Relaxed structures: Ti2ZnSb3

In Ti2ZnSb3, one Zn atom in 4 was replaced by Cd, In or Au. All runs used one cell of 24 atoms, in which the atoms and the lattice relaxed.

Ti2ZnSb3 (P-4m2), relaxed in PBEsol:
{"group": "P-4m2", "cell": {"a": 3.79, "c": 8.179}, "sites": [["Sb", "1b", 0.5, 0.5, 0], ["Sb", "2g", 0, 0.5, 0.6245], ["Ti", "2g", 0, 0.5, 0.2633], ["Zn", "1a", 0, 0, 0]]}

Ti2ZnSb3 (P-4m2), relaxed in HSE06:
{"group": "P-4m2", "cell": {"a": 3.818, "c": 8.207}, "sites": [["Sb", "1b", 0.5, 0.5, 0], ["Sb", "2g", 0, 0.5, 0.6267], ["Ti", "2g", 0, 0.5, 0.2649], ["Zn", "1a", 0, 0, 0]]}

Ti2ZnSb3 (P-4m2), relaxed in HISS:
{"group": "P-4m2", "cell": {"a": 3.802, "c": 8.184}, "sites": [["Sb", "1b", 0.5, 0.5, 0], ["Sb", "2g", 0, 0.5, 0.6265], ["Ti", "2g", 0, 0.5, 0.2647], ["Zn", "1a", 0, 0, 0]]}

Cd substituting for Zn in Ti2ZnSb3 (P-4m2), 1 in 4, relaxed in r2SCAN:
{"group": "I-4m2", "cell": {"a": 7.717, "c": 16.554}, "sites": [["Cd", "2a", 0, 0, 0], ["Sb", "8g", 0.2434, 0.2434, 0.5], ["Sb", "8i", 0, 0.2477, 0.3121], ["Sb", "8i", 0, 0.2488, 0.8139], ["Ti", "8i", 0, 0.2503, 0.6327], ["Ti", "8i", 0, 0.2582, 0.1332], ["Zn", "2b", 0, 0, 0.5], ["Zn", "4f", 0, 0.5, 0]]}

Cd substituting for Zn in Ti2ZnSb3 (P-4m2), 1 in 4, relaxed in PBEsol:
{"group": "I-4m2", "cell": {"a": 7.64, "c": 16.365}, "sites": [["Cd", "2a", 0, 0, 0], ["Sb", "8g", 0.2436, 0.2436, 0.5], ["Sb", "8i", 0, 0.248, 0.3117], ["Sb", "8i", 0, 0.2488, 0.8133], ["Ti", "8i", 0, 0.2502, 0.6325], ["Ti", "8i", 0, 0.2574, 0.1327], ["Zn", "2b", 0, 0, 0.5], ["Zn", "4f", 0, 0.5, 0.5004]]}

Cd substituting for Zn in Ti2ZnSb3 (P-4m2), 1 in 4, relaxed in HSE06:
{"group": "I-4m2", "cell": {"a": 7.692, "c": 16.434}, "sites": [["Cd", "2a", 0, 0, 0], ["Sb", "8g", 0.2437, 0.2437, 0.5], ["Sb", "8i", 0, 0.2472, 0.3123], ["Sb", "8i", 0, 0.249, 0.8139], ["Ti", "8i", 0, 0.2501, 0.6329], ["Ti", "8i", 0, 0.2585, 0.1337], ["Zn", "2b", 0, 0, 0.5], ["Zn", "4f", 0, 0.5, 0.5003]]}

Cd substituting for Zn in Ti2ZnSb3 (P-4m2), 1 in 4, relaxed in HISS:
{"group": "I-4m2", "cell": {"a": 7.664, "c": 16.389}, "sites": [["Cd", "2a", 0, 0, 0], ["Sb", "8g", 0.2434, 0.2434, 0.5], ["Sb", "8i", 0, 0.246, 0.3123], ["Sb", "8i", 0, 0.2493, 0.8139], ["Ti", "8i", 0, 0.2499, 0.6325], ["Ti", "8i", 0, 0.2597, 0.1343], ["Zn", "2b", 0, 0, 0.5], ["Zn", "4f", 0, 0.5, 0.5011]]}

In substituting for Zn in Ti2ZnSb3 (P-4m2), 1 in 4, relaxed in r2SCAN:
{"group": "I-4m2", "cell": {"a": 7.713, "c": 16.616}, "sites": [["In", "2a", 0, 0, 0], ["Sb", "8g", 0.2418, 0.2418, 0.5], ["Sb", "8i", 0, 0.2491, 0.3117], ["Sb", "8i", 0, 0.2503, 0.8124], ["Ti", "8i", 0, 0.2502, 0.6326], ["Ti", "8i", 0, 0.2527, 0.1325], ["Zn", "2b", 0, 0, 0.5], ["Zn", "4f", 0, 0.5, 0.0007]]}

In substituting for Zn in Ti2ZnSb3 (P-4m2), 1 in 4, relaxed in PBEsol:
{"group": "I-4m2", "cell": {"a": 7.64, "c": 16.421}, "sites": [["In", "2a", 0, 0, 0], ["Sb", "8g", 0.2417, 0.2417, 0.5], ["Sb", "8i", 0, 0.249, 0.3111], ["Sb", "8i", 0, 0.25, 0.8119], ["Ti", "8i", 0, 0.2501, 0.6323], ["Ti", "8i", 0, 0.2534, 0.132], ["Zn", "2b", 0, 0, 0.5], ["Zn", "4f", 0, 0.5, 0.5]]}

In substituting for Zn in Ti2ZnSb3 (P-4m2), 1 in 4, relaxed in HSE06:
{"group": "I-4m2", "cell": {"a": 7.685, "c": 16.504}, "sites": [["In", "2a", 0, 0, 0], ["Sb", "8g", 0.2425, 0.2425, 0.5], ["Sb", "8i", 0, 0.2492, 0.312], ["Sb", "8i", 0, 0.2501, 0.8125], ["Ti", "8i", 0, 0.251, 0.6332], ["Ti", "8i", 0, 0.2517, 0.1326], ["Zn", "2b", 0, 0, 0.5], ["Zn", "4f", 0, 0.5, 0.0006]]}

In substituting for Zn in Ti2ZnSb3 (P-4m2), 1 in 4, relaxed in HISS:
{"group": "I-4m2", "cell": {"a": 7.653, "c": 16.466}, "sites": [["In", "2a", 0, 0, 0], ["Sb", "8g", 0.2427, 0.2427, 0.5], ["Sb", "8i", 0, 0.2489, 0.8125], ["Sb", "8i", 0, 0.2493, 0.3121], ["Ti", "8i", 0, 0.2518, 0.1324], ["Ti", "8i", 0, 0.2527, 0.6336], ["Zn", "2b", 0, 0, 0.5], ["Zn", "4f", 0, 0.5, 0.0012]]}

Au substituting for Zn in Ti2ZnSb3 (P-4m2), 1 in 4, relaxed in r2SCAN:
{"group": "I-4m2", "cell": {"a": 7.681, "c": 16.57}, "sites": [["Au", "2a", 0, 0, 0], ["Sb", "8g", 0.2462, 0.2462, 0.5], ["Sb", "8i", 0, 0.2486, 0.3119], ["Sb", "8i", 0, 0.249, 0.8131], ["Ti", "8i", 0, 0.25, 0.6326], ["Ti", "8i", 0, 0.2555, 0.1325], ["Zn", "2b", 0, 0, 0.5], ["Zn", "4f", 0, 0.5, 0.5001]]}

Au substituting for Zn in Ti2ZnSb3 (P-4m2), 1 in 4, relaxed in PBEsol:
{"group": "I-4m2", "cell": {"a": 7.61, "c": 16.37}, "sites": [["Au", "2a", 0, 0, 0], ["Sb", "8g", 0.2463, 0.2463, 0.5], ["Sb", "8i", 0, 0.249, 0.3116], ["Sb", "8i", 0, 0.2492, 0.8127], ["Ti", "8i", 0, 0.2499, 0.6323], ["Ti", "8i", 0, 0.2546, 0.132], ["Zn", "2b", 0, 0, 0.5], ["Zn", "4f", 0, 0.5, 0.5002]]}

Au substituting for Zn in Ti2ZnSb3 (P-4m2), 1 in 4, relaxed in HSE06:
{"group": "I-4m2", "cell": {"a": 7.655, "c": 16.457}, "sites": [["Au", "2a", 0, 0, 0], ["Sb", "8g", 0.2465, 0.2465, 0.5], ["Sb", "8i", 0, 0.248, 0.3121], ["Sb", "8i", 0, 0.2492, 0.8133], ["Ti", "8i", 0, 0.2499, 0.6327], ["Ti", "8i", 0, 0.2555, 0.1334], ["Zn", "2b", 0, 0, 0.5], ["Zn", "4f", 0, 0.5, 0.5011]]}

Au substituting for Zn in Ti2ZnSb3 (P-4m2), 1 in 4, relaxed in HISS:
{"group": "I-4m2", "cell": {"a": 7.624, "c": 16.43}, "sites": [["Au", "2a", 0, 0, 0], ["Sb", "8g", 0.2463, 0.2463, 0.5], ["Sb", "8i", 0, 0.2472, 0.3119], ["Sb", "8i", 0, 0.2497, 0.8132], ["Ti", "8i", 0, 0.2494, 0.6324], ["Ti", "8i", 0, 0.2562, 0.1339], ["Zn", "2b", 0, 0, 0.5], ["Zn", "4f", 0, 0.5, 0.5023]]}
